Relaxed structures from a DFT study of Ag on Mo's site in Mo (Im-3m)

They can include metastable forms and reference structures, such as a clean host or a free molecule. Learned potentials proposed many of the starting structures, and made any amorphous part.

A periodic cell (AgMo215), relaxed in r2SCAN:
216
Lattice="-9.4532 9.4532 9.4532 9.4532 -9.4532 9.4532 9.4532 9.4532 -9.4532" pbc="T T T"
Mo 7.841 7.841 -7.841
Mo 6.296 6.296 -6.296
Mo 9.453 6.296 -6.296
Mo 6.296 9.453 -6.296
Mo 4.727 4.727 -4.727
Mo 7.879 4.729 -4.729
Mo 11.027 4.729 -4.729
Mo 4.729 7.879 -4.729
Mo 7.879 7.879 -4.719
Mo 4.729 11.027 -4.729
Mo 3.157 3.157 -3.157
Mo 6.301 3.15 -3.15
Mo 12.605 3.15 -3.15
Mo 3.15 6.301 -3.15
Mo 6.303 6.303 -3.152
Mo 3.15 12.605 -3.15
Mo 9.453 3.149 -3.149
Mo 9.453 6.302 -3.15
Mo 3.149 9.453 -3.149
Mo 6.302 9.453 -3.15
Mo 1.612 1.612 -1.612
Mo 4.734 1.574 -1.574
Mo 7.879 1.575 -1.575
Mo 11.027 1.575 -1.575
Mo 14.172 1.574 -1.574
Mo 1.574 4.734 -1.574
Mo 4.724 4.724 -1.574
Mo 7.877 4.727 -1.576
Mo 11.029 4.727 -1.576
Mo 1.575 7.879 -1.575
Mo 4.727 7.877 -1.576
Mo 7.878 7.878 -1.574
Mo 1.575 11.027 -1.575
Mo 4.727 11.029 -1.576
Mo 1.574 14.172 -1.574
Ag 0 0 0
Mo 3.11 0 0
Mo 6.289 0 0
Mo 9.453 0 0
Mo 12.618 0 0
Mo 15.796 0 0
Mo 0 3.11 0
Mo 3.157 3.157 0
Mo 6.304 3.151 0
Mo 9.453 3.151 0
Mo 12.603 3.151 0
Mo 0 6.289 0
Mo 3.151 6.304 0
Mo 6.304 6.304 0
Mo 9.453 6.302 0
Mo 0 9.453 0
Mo 3.151 9.453 0
Mo 6.302 9.453 0
Mo 0 12.618 0
Mo 3.151 12.603 0
Mo 0 15.796 0
Mo 1.612 -1.612 1.612
Mo 4.734 -1.574 1.574
Mo 7.879 -1.575 1.575
Mo 11.027 -1.575 1.575
Mo 14.172 -1.574 1.574
Mo -1.612 1.612 1.612
Mo 1.612 1.612 1.612
Mo 4.734 1.574 1.574
Mo 7.879 1.575 1.575
Mo 11.027 1.575 1.575
Mo 14.172 1.574 1.574
Mo -1.574 4.734 1.574
Mo 1.574 4.734 1.574
Mo 4.724 4.724 1.574
Mo 7.877 4.727 1.576
Mo 11.029 4.727 1.576
Mo -1.575 7.879 1.575
Mo 1.575 7.879 1.575
Mo 4.727 7.877 1.576
Mo 7.878 7.878 1.574
Mo -1.575 11.027 1.575
Mo 1.575 11.027 1.575
Mo 4.727 11.029 1.576
Mo -1.574 14.172 1.574
Mo 1.574 14.172 1.574
Mo 9.453 -3.149 3.149
Mo 0 0 3.11
Mo 9.453 3.149 3.149
Mo 9.453 6.302 3.15
Mo -3.149 9.453 3.149
Mo 3.149 9.453 3.149
Mo 6.302 9.453 3.15
Mo 3.157 -3.157 3.157
Mo 6.301 -3.15 3.15
Mo 12.605 -3.15 3.15
Mo 3.157 0 3.157
Mo 6.304 0 3.151
Mo 9.453 0 3.151
Mo 12.603 0 3.151
Mo -3.157 3.157 3.157
Mo 0 3.157 3.157
Mo 3.157 3.157 3.157
Mo 6.301 3.15 3.15
Mo 12.605 3.15 3.15
Mo -3.15 6.301 3.15
Mo 0 6.304 3.151
Mo 3.15 6.301 3.15
Mo 6.303 6.303 3.152
Mo 0 9.453 3.151
Mo -3.15 12.605 3.15
Mo 0 12.603 3.151
Mo 3.15 12.605 3.15
Mo 4.727 -4.727 4.727
Mo 7.879 -4.729 4.729
Mo 11.027 -4.729 4.729
Mo 1.574 -1.574 4.734
Mo 4.724 -1.574 4.724
Mo 7.877 -1.576 4.727
Mo 11.029 -1.576 4.727
Mo -1.574 1.574 4.734
Mo 1.574 1.574 4.734
Mo 4.724 1.574 4.724
Mo 7.877 1.576 4.727
Mo 11.029 1.576 4.727
Mo -4.727 4.727 4.727
Mo -1.574 4.724 4.724
Mo 1.574 4.724 4.724
Mo 4.727 4.727 4.727
Mo 7.879 4.729 4.729
Mo 11.027 4.729 4.729
Mo -4.729 7.879 4.729
Mo -1.576 7.877 4.727
Mo 1.576 7.877 4.727
Mo 4.729 7.879 4.729
Mo 7.879 7.879 4.719
Mo -4.729 11.027 4.729
Mo -1.576 11.029 4.727
Mo 1.576 11.029 4.727
Mo 4.729 11.027 4.729
Mo 6.296 -6.296 6.296
Mo 9.453 -6.296 6.296
Mo 3.15 -3.15 6.301
Mo 6.303 -3.152 6.303
Mo 9.453 -3.15 6.302
Mo 0 0 6.289
Mo 3.151 0 6.304
Mo 6.304 0 6.304
Mo 9.453 0 6.302
Mo 9.453 3.15 6.302
Mo -3.15 3.15 6.301
Mo 0 3.151 6.304
Mo 3.15 3.15 6.301
Mo 6.303 3.152 6.303
Mo -6.296 6.296 6.296
Mo -3.152 6.303 6.303
Mo 0 6.304 6.304
Mo 3.152 6.303 6.303
Mo 6.296 6.296 6.296
Mo 9.453 6.296 6.296
Mo -6.296 9.453 6.296
Mo -3.15 9.453 6.302
Mo 0 9.453 6.302
Mo 3.15 9.453 6.302
Mo 6.296 9.453 6.296
Mo 7.841 -7.841 7.841
Mo -7.841 7.841 7.841
Mo 7.841 7.841 7.841
Mo 4.729 -4.729 7.879
Mo 7.879 -4.719 7.879
Mo 1.575 -1.575 7.879
Mo 4.727 -1.576 7.877
Mo 7.878 -1.574 7.878
Mo -1.575 1.575 7.879
Mo 1.575 1.575 7.879
Mo 4.727 1.576 7.877
Mo 7.878 1.574 7.878
Mo -4.729 4.729 7.879
Mo -1.576 4.727 7.877
Mo 1.576 4.727 7.877
Mo 4.729 4.729 7.879
Mo 7.879 4.719 7.879
Mo -4.719 7.879 7.879
Mo -1.574 7.878 7.878
Mo 1.574 7.878 7.878
Mo 4.719 7.879 7.879
Mo 6.296 -6.296 9.453
Mo 3.149 -3.149 9.453
Mo 6.302 -3.15 9.453
Mo 0 0 9.453
Mo 3.151 0 9.453
Mo 6.302 0 9.453
Mo -3.149 3.149 9.453
Mo 3.149 3.149 9.453
Mo 6.302 3.15 9.453
Mo 0 3.151 9.453
Mo -6.296 6.296 9.453
Mo -3.15 6.302 9.453
Mo 0 6.302 9.453
Mo 3.15 6.302 9.453
Mo 6.296 6.296 9.453
Mo 4.729 -4.729 11.027
Mo 1.575 -1.575 11.027
Mo 4.727 -1.576 11.029
Mo -1.575 1.575 11.027
Mo 1.575 1.575 11.027
Mo 4.727 1.576 11.029
Mo -4.729 4.729 11.027
Mo -1.576 4.727 11.029
Mo 1.576 4.727 11.029
Mo 4.729 4.729 11.027
Mo 3.15 -3.15 12.605
Mo 0 0 12.618
Mo 3.151 0 12.603
Mo -3.15 3.15 12.605
Mo 0 3.151 12.603
Mo 3.15 3.15 12.605
Mo 1.574 -1.574 14.172
Mo -1.574 1.574 14.172
Mo 1.574 1.574 14.172
Mo 0 0 15.796
